Relaxed structures from a DFT study of a free-standing 1.89 nm thick (110) film of RhAl (Pm-3m); 9 atomic layers

They can include metastable forms, forms that only their symmetry keeps from distorting, and reference structures, such as a clean host or a free molecule. Many lattices were held, and may come from another functional.

A film (9 Al and 9 Rh atoms), relaxed in PBEsol:
18
Lattice="2.9774 0 0 0 4.2107 0 0 0 31.8" pbc="T T F"
Al 1.489 2.105 7.409
Rh 0 0 7.597
Al 1.489 0 9.573
Rh 0 2.105 9.647
Rh 0 0 11.716
Al 1.489 2.105 11.69
Al 1.489 0 13.793
Rh 0 2.105 13.811
Rh 0 0 15.9
Al 1.489 2.105 15.9
Al 1.489 0 18.007
Rh 0 2.105 17.989
Rh 0 0 20.084
Al 1.489 2.105 20.11
Al 1.489 0 22.227
Rh 0 2.105 22.153
Rh 0 0 24.203
Al 1.489 2.105 24.391

A film (9 Al and 9 Rh atoms), relaxed in r2SCAN:
18
Lattice="2.9774 0 0 0 4.2107 0 0 0 31.8" pbc="T T F"
Al 1.489 2.105 7.394
Rh 0 0 7.57
Al 1.489 0 9.549
Rh 0 2.105 9.632
Rh 0 0 11.706
Al 1.489 2.105 11.679
Al 1.489 0 13.788
Rh 0 2.105 13.806
Rh 0 0 15.9
Al 1.489 2.105 15.9
Al 1.489 0 18.012
Rh 0 2.105 17.994
Rh 0 0 20.094
Al 1.489 2.105 20.121
Rh 0 2.105 22.168
Al 1.489 0 22.251
Rh 0 0 24.23
Al 1.489 2.105 24.406
